Relaxed structures from a DFT study of these cases:
- the reaction Mo(C6H6)2 → Mo(C6H6)* + C6H6* on bare W(110)
- the reaction Mo(C6H6)2 → C12H11Mo* + H* (by C-H scission) on bare W(110)
- Mo(C6H6)2 adsorbed on bare W(110)

They can include metastable forms and reference structures, such as a clean host or a free molecule. Learned potentials proposed many of the starting structures, and made any amorphous part.

A slab (C12H12MoW64), relaxed in r2SCAN+rVV10 with the first 32 atoms held:
89
Lattice="10.9511 0 0 -3.6504 10.3248 0 0 0 27.5" pbc="T T F"
W 0.913 1.291 6
W 3.65 1.291 6
W 6.388 1.291 6
W 9.126 1.291 6
W 0 3.872 6
W 2.738 3.872 6
W 5.476 3.872 6
W 8.213 3.872 6
W -0.913 6.453 6
W 1.825 6.453 6
W 4.563 6.453 6
W 7.301 6.453 6
W -1.825 9.034 6
W 0.913 9.034 6
W 3.65 9.034 6
W 6.388 9.034 6
W 0 0 8.235
W 2.738 0 8.235
W 5.476 0 8.235
W 8.213 0 8.235
W -0.913 2.581 8.235
W 1.825 2.581 8.235
W 4.563 2.581 8.235
W 7.301 2.581 8.235
W -1.825 5.162 8.235
W 0.913 5.162 8.235
W 3.65 5.162 8.235
W 6.388 5.162 8.235
W -2.738 7.744 8.235
W 0 7.744 8.235
W 2.738 7.744 8.235
W 5.476 7.744 8.235
W 0.913 1.289 10.473
W 3.646 1.283 10.465
W 6.377 1.295 10.484
W 9.115 1.298 10.479
W 0.003 3.871 10.467
W 2.747 3.864 10.478
W 5.484 3.866 10.487
W 8.206 3.88 10.484
W -0.908 6.449 10.484
W 4.573 6.447 10.478
W 1.826 6.453 10.474
W 7.307 6.46 10.465
W -1.825 9.034 10.487
W 0.918 9.031 10.484
W 3.652 9.031 10.467
W 6.39 9.034 10.473
W -0.882 2.578 12.625
W 1.816 2.575 12.624
W -1.805 5.164 12.624
W 0.921 5.156 12.646
W 3.608 5.193 12.636
W -2.733 7.748 12.632
W 2.747 7.738 12.646
W 5.479 7.754 12.624
W -3.645 10.321 12.648
W -0.915 10.319 12.632
W 1.831 10.305 12.624
W 4.576 10.297 12.625
W 4.56 2.579 12.722
W 6.389 5.166 12.722
W 0.004 7.741 12.653
W 7.351 2.545 12.753
C 4.801 4.349 14.559
C 5.833 2.069 14.845
C 7.295 4.138 14.848
H 3.921 4.971 14.842
C 4.642 2.914 14.937
C 6.101 4.978 14.936
C 7.165 2.679 15.002
H 5.744 1.026 15.147
H 8.248 4.571 15.149
H 3.696 2.514 15.279
H 6.16 6.003 15.283
H 8 2.089 15.36
Mo 5.917 3.558 16.722
H 3.376 3.724 18.348
H 4.73 5.814 18.326
H 4.507 1.484 18.4
C 5.094 2.391 18.432
C 4.454 3.665 18.425
C 6.65 4.786 18.429
C 5.224 4.854 18.418
H 7.24 5.692 18.395
H 7.011 1.362 18.45
C 6.517 2.326 18.486
C 7.289 3.517 18.498
H 8.37 3.459 18.479

A slab (C12H12MoW64), relaxed in r2SCAN+rVV10 with the first 32 atoms held:
89
Lattice="10.9511 0 0 -3.6504 10.3248 0 0 0 27.5" pbc="T T F"
W 0.913 1.291 6
W 3.65 1.291 6
W 6.388 1.291 6
W 9.126 1.291 6
W 0 3.872 6
W 2.738 3.872 6
W 5.476 3.872 6
W 8.213 3.872 6
W -0.913 6.453 6
W 1.825 6.453 6
W 4.563 6.453 6
W 7.301 6.453 6
W -1.825 9.034 6
W 0.913 9.034 6
W 3.65 9.034 6
W 6.388 9.034 6
W 0 0 8.235
W 2.738 0 8.235
W 5.476 0 8.235
W 8.213 0 8.235
W -0.913 2.581 8.235
W 1.825 2.581 8.235
W 4.563 2.581 8.235
W 7.301 2.581 8.235
W -1.825 5.162 8.235
W 0.913 5.162 8.235
W 3.65 5.162 8.235
W 6.388 5.162 8.235
W -2.738 7.744 8.235
W 0 7.744 8.235
W 2.738 7.744 8.235
W 5.476 7.744 8.235
W -0.01 3.838 10.437
W 8.216 3.899 10.434
W 0.921 1.273 10.468
W 3.66 1.282 10.483
W 6.391 1.291 10.495
W 9.121 1.293 10.486
W 2.738 3.863 10.471
W 5.465 3.879 10.476
W -0.905 6.445 10.485
W 1.816 6.429 10.462
W 4.571 6.459 10.463
W 7.296 6.469 10.465
W -1.804 9.02 10.498
W 0.921 9.008 10.51
W 3.641 9.071 10.49
W 6.369 9.05 10.502
W 1.853 2.545 12.626
W -0.877 2.567 12.586
W 7.372 2.657 12.597
W 0.848 5.079 12.621
W 6.367 5.204 12.626
W 9.091 5.179 12.598
W -2.714 7.731 12.645
W 2.792 7.693 12.623
W 5.508 7.753 12.648
W -0.953 10.307 12.648
W 5.407 0.016 12.75
W 10.931 0.008 12.657
W 4.536 2.594 12.672
W 3.678 5.16 12.707
W 8.19 0.014 12.847
W 0.054 7.701 12.821
C 5.68 1.526 14.429
C 7.189 1.548 14.459
H 3.057 5.143 14.493
C 1.093 6.149 14.487
C 2.607 6.263 14.554
H 5.235 2.532 14.69
H 7.628 2.581 14.662
H 0.692 5.063 14.662
Mo 2.187 8.595 14.939
C 7.923 0.509 15.159
H -0.669 7.262 15.206
C 5.062 0.482 15.303
C 0.419 7.159 15.31
H 8.97 0.712 15.366
H 3.999 0.61 15.481
C 3.193 6.777 15.81
H 4.252 6.624 15.978
C 3.568 10.094 16.175
C 2.194 10.298 16.382
C 0.991 7.526 16.567
C 2.348 7.26 16.829
H 4.156 9.602 16.942
H 0.386 8.05 17.298
H 1.716 10.001 17.306
H 2.78 7.59 17.768

A slab (C12H12MoW64), relaxed in r2SCAN+rVV10 with the first 32 atoms held:
89
Lattice="10.9511 0 0 -3.6504 10.3248 0 0 0 27.5" pbc="T T F"
W 0.913 1.291 6
W 3.65 1.291 6
W 6.388 1.291 6
W 9.126 1.291 6
W 0 3.872 6
W 2.738 3.872 6
W 5.476 3.872 6
W 8.213 3.872 6
W -0.913 6.453 6
W 1.825 6.453 6
W 4.563 6.453 6
W 7.301 6.453 6
W -1.825 9.034 6
W 0.913 9.034 6
W 3.65 9.034 6
W 6.388 9.034 6
W 0 0 8.235
W 2.738 0 8.235
W 5.476 0 8.235
W 8.213 0 8.235
W -0.913 2.581 8.235
W 1.825 2.581 8.235
W 4.563 2.581 8.235
W 7.301 2.581 8.235
W -1.825 5.162 8.235
W 0.913 5.162 8.235
W 3.65 5.162 8.235
W 6.388 5.162 8.235
W -2.738 7.744 8.235
W 0 7.744 8.235
W 2.738 7.744 8.235
W 5.476 7.744 8.235
W 0.924 1.282 10.482
W 3.65 1.29 10.492
W 6.377 1.299 10.482
W 9.126 1.291 10.457
W 0.014 3.862 10.479
W 2.75 3.864 10.482
W 5.48 3.877 10.467
W 8.219 3.87 10.478
W -0.909 6.448 10.478
W 1.825 6.453 10.457
W 4.559 6.458 10.478
W 7.301 6.453 10.489
W -1.829 9.029 10.467
W 0.901 9.042 10.482
W 3.636 9.044 10.479
W 6.383 9.036 10.478
W 8.214 0.012 12.634
W 7.345 2.605 12.603
W 10.038 2.569 12.634
W 0.924 5.167 12.634
W 3.657 5.212 12.603
W 6.399 5.177 12.636
W -0.007 7.694 12.603
W 2.727 7.739 12.634
W 8.203 7.729 12.636
W 7.256 10.301 12.603
W 1.823 2.582 12.699
W 4.579 2.604 12.731
W -1.823 5.161 12.656
W 5.474 7.745 12.656
W -0.928 10.302 12.731
W 1.828 10.324 12.699
C 5.114 1.172 14.824
C 2.187 1.41 14.823
C 3.042 2.627 14.826
C 0.609 10.28 14.827
C 2.806 0.088 15.023
C 4.496 2.494 15.023
H 6.141 1.069 15.154
H 1.16 1.513 15.153
H 2.597 3.56 15.153
H 1.054 9.347 15.154
H 5.099 3.352 15.288
H -1.448 9.555 15.288
Mo 3.649 1.292 16.676
C 4.28 0.023 18.416
C 5.066 1.23 18.4
H 6.147 1.174 18.378
H 1.147 1.415 18.369
C 2.227 1.359 18.394
C 3.013 2.566 18.409
H 2.524 3.532 18.384
H 1.119 9.383 18.396
C 2.877 0.108 18.501
C 4.417 2.481 18.499
H 5.007 3.39 18.489
H -1.364 9.524 18.486

A slab (C12H12MoW64), relaxed in r2SCAN+rVV10 with the first 32 atoms held:
89
Lattice="10.9511 0 0 -3.6504 10.3248 0 0 0 27.5" pbc="T T F"
W 0.913 1.291 6
W 3.65 1.291 6
W 6.388 1.291 6
W 9.126 1.291 6
W 0 3.872 6
W 2.738 3.872 6
W 5.476 3.872 6
W 8.213 3.872 6
W -0.913 6.453 6
W 1.825 6.453 6
W 4.563 6.453 6
W 7.301 6.453 6
W -1.825 9.034 6
W 0.913 9.034 6
W 3.65 9.034 6
W 6.388 9.034 6
W 0 0 8.235
W 2.738 0 8.235
W 5.476 0 8.235
W 8.213 0 8.235
W -0.913 2.581 8.235
W 1.825 2.581 8.235
W 4.563 2.581 8.235
W 7.301 2.581 8.235
W -1.825 5.162 8.235
W 0.913 5.162 8.235
W 3.65 5.162 8.235
W 6.388 5.162 8.235
W -2.738 7.744 8.235
W 0 7.744 8.235
W 2.738 7.744 8.235
W 5.476 7.744 8.235
W 8.187 3.862 10.44
W 6.409 9.055 10.437
W 0.912 1.296 10.471
W 3.652 1.292 10.483
W 6.381 1.289 10.475
W 9.12 1.289 10.471
W -0.027 3.867 10.463
W 2.71 3.882 10.484
W 5.448 3.884 10.482
W -0.899 6.449 10.49
W 7.306 6.445 10.469
W 1.831 6.454 10.542
W 4.551 6.468 10.49
W -1.806 9.036 10.467
W 0.945 9.03 10.494
W 3.657 9.026 10.479
W 0.009 0.015 12.625
W 5.498 0.01 12.64
W 8.202 0.04 12.623
W 1.795 2.559 12.612
W 4.548 2.575 12.639
W 7.288 2.604 12.625
W 10.018 2.56 12.613
W 6.391 5.127 12.647
W 5.484 7.835 12.61
W 8.18 7.81 12.581
W -0.912 10.316 12.628
W 0.867 5.08 12.712
W 9.128 5.137 12.7
W 0.049 7.757 12.75
W 3.615 5.119 12.787
W 2.777 7.77 12.852
H 7.801 6.134 13.641
H -1.245 7.909 14.258
C 5.03 5.758 14.434
C -0.774 5.677 14.54
C 4.602 7.197 14.511
H 6.104 5.56 14.702
H 5.472 7.888 14.734
C -0.64 7.096 14.865
C 4.157 4.736 15.013
Mo 1.408 6.383 15.009
H 4.622 3.769 15.19
H -0.225 3.727 15.357
C 3.474 7.54 15.399
C -0.224 4.795 15.533
H 3.418 8.578 15.707
C 3.234 5.177 16.027
C -0.16 7.606 16.111
H -0.149 8.675 16.287
C 3.12 6.543 16.369
H 2.89 4.437 16.741
C 0.242 5.295 16.769
C 0.243 6.672 17.075
H 2.788 6.838 17.353
H 0.653 4.598 17.49
H 0.641 7.007 18.025

A slab (C12H12MoW64), relaxed in r2SCAN+rVV10 with the first 32 atoms held:
89
Lattice="10.9511 0 0 -3.6504 10.3248 0 0 0 27.5" pbc="T T F"
W 0.913 1.291 6
W 3.65 1.291 6
W 6.388 1.291 6
W 9.126 1.291 6
W 0 3.872 6
W 2.738 3.872 6
W 5.476 3.872 6
W 8.213 3.872 6
W -0.913 6.453 6
W 1.825 6.453 6
W 4.563 6.453 6
W 7.301 6.453 6
W -1.825 9.034 6
W 0.913 9.034 6
W 3.65 9.034 6
W 6.388 9.034 6
W 0 0 8.235
W 2.738 0 8.235
W 5.476 0 8.235
W 8.213 0 8.235
W -0.913 2.581 8.235
W 1.825 2.581 8.235
W 4.563 2.581 8.235
W 7.301 2.581 8.235
W -1.825 5.162 8.235
W 0.913 5.162 8.235
W 3.65 5.162 8.235
W 6.388 5.162 8.235
W -2.738 7.744 8.235
W 0 7.744 8.235
W 2.738 7.744 8.235
W 5.476 7.744 8.235
W 0.9 1.276 10.458
W 3.644 1.295 10.479
W 6.377 1.301 10.488
W 9.118 1.296 10.481
W 0.008 3.866 10.492
W 2.73 3.875 10.481
W 5.473 3.874 10.486
W 8.212 3.873 10.476
W -0.898 6.439 10.487
W 1.827 6.45 10.474
W 4.582 6.471 10.453
W 7.308 6.451 10.479
W -1.823 9.024 10.47
W 0.911 9.034 10.466
W 3.648 9.044 10.477
W 6.388 9.035 10.485
W 10.011 2.578 12.631
W 3.674 5.227 12.608
W 6.402 5.156 12.644
W 9.121 5.159 12.646
W -2.735 7.734 12.646
W 0.019 7.735 12.638
W 5.486 7.747 12.637
W 2.737 7.792 12.615
W -0.913 10.284 12.617
W 7.286 10.311 12.617
W 5.458 0.013 12.655
W 1.822 2.513 12.667
W 4.559 2.551 12.7
W 7.287 2.581 12.66
W 4.557 10.323 12.653
W 0.926 5.174 12.754
C 2.536 4.575 14.473
C 2.957 3.127 14.555
H 3.413 5.278 14.678
H 4.052 2.931 14.776
C 1.28 5.002 15.143
C 1.98 2.207 15.162
H 2.28 1.178 15.317
H 1.161 6.056 15.366
C 0.758 2.671 15.748
C 0.428 4.039 15.782
H 0.091 1.936 16.184
H -0.502 4.372 16.226
Mo 2.467 3.812 16.732
H 5.498 3.742 17.182
H 4.479 6.007 17.364
C 4.552 3.862 17.699
C 3.967 5.148 17.783
H 4.28 1.732 18.025
C 3.849 2.718 18.145
C 2.696 5.306 18.415
H 2.25 6.289 18.499
C 2.571 2.874 18.761
C 2.03 4.174 18.936
H 2.022 2.005 19.102
H 1.049 4.29 19.38

A slab (C12H12MoW64), relaxed in r2SCAN+rVV10 with the first 32 atoms held:
89
Lattice="10.9511 0 0 -3.6504 10.3248 0 0 0 27.5" pbc="T T F"
W 0.913 1.291 6
W 3.65 1.291 6
W 6.388 1.291 6
W 9.126 1.291 6
W 0 3.872 6
W 2.738 3.872 6
W 5.476 3.872 6
W 8.213 3.872 6
W -0.913 6.453 6
W 1.825 6.453 6
W 4.563 6.453 6
W 7.301 6.453 6
W -1.825 9.034 6
W 0.913 9.034 6
W 3.65 9.034 6
W 6.388 9.034 6
W 0 0 8.235
W 2.738 0 8.235
W 5.476 0 8.235
W 8.213 0 8.235
W -0.913 2.581 8.235
W 1.825 2.581 8.235
W 4.563 2.581 8.235
W 7.301 2.581 8.235
W -1.825 5.162 8.235
W 0.913 5.162 8.235
W 3.65 5.162 8.235
W 6.388 5.162 8.235
W -2.738 7.744 8.235
W 0 7.744 8.235
W 2.738 7.744 8.235
W 5.476 7.744 8.235
W 1.82 6.443 10.449
W 0.915 1.287 10.479
W 3.645 1.292 10.479
W 6.39 1.275 10.456
W 9.115 1.305 10.468
W 0.006 3.869 10.472
W 2.746 3.874 10.477
W 5.493 3.861 10.477
W 8.203 3.878 10.482
W 4.576 6.442 10.508
W -0.908 6.469 10.457
W 7.294 6.474 10.518
W -1.828 9.031 10.475
W 0.909 9.035 10.468
W 3.664 9.024 10.479
W 6.385 9.034 10.488
W 0.03 0.01 12.611
W 5.462 0.009 12.609
W -0.884 2.557 12.642
W 1.846 2.567 12.647
W 4.552 2.57 12.611
W 3.664 5.123 12.647
W -1.764 5.154 12.638
W 0.944 5.156 12.636
W -0.032 7.744 12.612
W 2.708 7.752 12.629
W -0.913 10.306 12.647
W 8.212 0.025 12.653
W 7.287 2.603 12.714
W 8.19 7.765 12.704
W 6.394 5.149 12.784
W 5.428 7.812 12.835
H -0.477 4.235 13.705
H 7.845 2.902 14.514
C 8.085 5.112 14.472
H 2.751 8.349 14.505
C 7.185 3.955 14.593
C 3.836 7.883 14.567
C 4.813 8.989 14.612
H 4.334 10.017 14.719
Mo 6.294 6.287 15.272
H 6.798 9.392 15.448
H 3.245 6.016 15.531
C 5.947 8.72 15.504
C 8.448 5.912 15.622
H -1.678 6.612 15.568
C 3.97 6.825 15.566
C 6.282 4.022 15.748
H 5.425 3.36 15.803
C 4.723 7.017 16.741
C 5.773 7.975 16.692
C 6.729 4.706 16.901
C 7.811 5.616 16.852
H 6.447 8.1 17.53
H 4.558 6.415 17.625
H 8.082 6.167 17.746
H 6.163 4.622 17.822

A slab (C12H12MoW64), relaxed in r2SCAN+rVV10 with the first 32 atoms held:
89
Lattice="10.9511 0 0 -3.6504 10.3248 0 0 0 27.5" pbc="T T F"
W 0.913 1.291 6
W 3.65 1.291 6
W 6.388 1.291 6
W 9.126 1.291 6
W 0 3.872 6
W 2.738 3.872 6
W 5.476 3.872 6
W 8.213 3.872 6
W -0.913 6.453 6
W 1.825 6.453 6
W 4.563 6.453 6
W 7.301 6.453 6
W -1.825 9.034 6
W 0.913 9.034 6
W 3.65 9.034 6
W 6.388 9.034 6
W 0 0 8.235
W 2.738 0 8.235
W 5.476 0 8.235
W 8.213 0 8.235
W -0.913 2.581 8.235
W 1.825 2.581 8.235
W 4.563 2.581 8.235
W 7.301 2.581 8.235
W -1.825 5.162 8.235
W 0.913 5.162 8.235
W 3.65 5.162 8.235
W 6.388 5.162 8.235
W -2.738 7.744 8.235
W 0 7.744 8.235
W 2.738 7.744 8.235
W 5.476 7.744 8.235
W 8.192 3.856 10.441
W 6.403 9.047 10.439
W 0.918 1.285 10.468
W 3.65 1.293 10.473
W 6.385 1.292 10.481
W 9.122 1.29 10.475
W -0.033 3.861 10.465
W 2.716 3.876 10.486
W 5.449 3.884 10.479
W -0.9 6.448 10.486
W 7.309 6.445 10.473
W 1.825 6.457 10.536
W 4.535 6.451 10.475
W -1.805 9.019 10.467
W 0.941 9.03 10.489
W 3.669 9.042 10.473
W 2.755 0.02 12.622
W 5.467 0.058 12.633
W 10.023 2.547 12.608
W 1.829 2.553 12.638
W 4.541 2.595 12.644
W 7.284 2.575 12.624
W 6.388 5.115 12.617
W -2.716 7.75 12.62
W 5.533 7.774 12.621
W -3.608 10.319 12.598
W 8.22 0.01 12.667
W 0.888 5.04 12.687
W 9.086 5.118 12.734
W 3.629 5.205 12.824
W 0.022 7.753 12.757
W 2.763 7.865 12.789
C 5.253 6.104 14.458
C -1.512 6.852 14.505
C 4.485 8.471 14.521
H 6.107 5.427 14.738
Mo 1.665 6.398 14.702
C 5.642 7.539 14.685
C -1.479 5.389 14.825
H -2.449 7.359 14.83
H 4.72 9.525 14.813
H -0.353 8.678 15.012
C -0.299 7.584 15.065
C 3.995 5.663 15.183
C -0.114 4.962 15.309
C 3.253 8.001 15.253
H 0.028 3.887 15.372
H 6.386 7.761 15.444
H 8.662 5.065 15.485
H 4.078 4.701 15.68
H 2.759 8.801 15.799
C 3.349 6.722 15.933
C 0.268 7.106 16.314
C 0.39 5.718 16.439
H 3.115 6.622 16.988
H 0.614 7.801 17.071
H 0.861 5.257 17.301
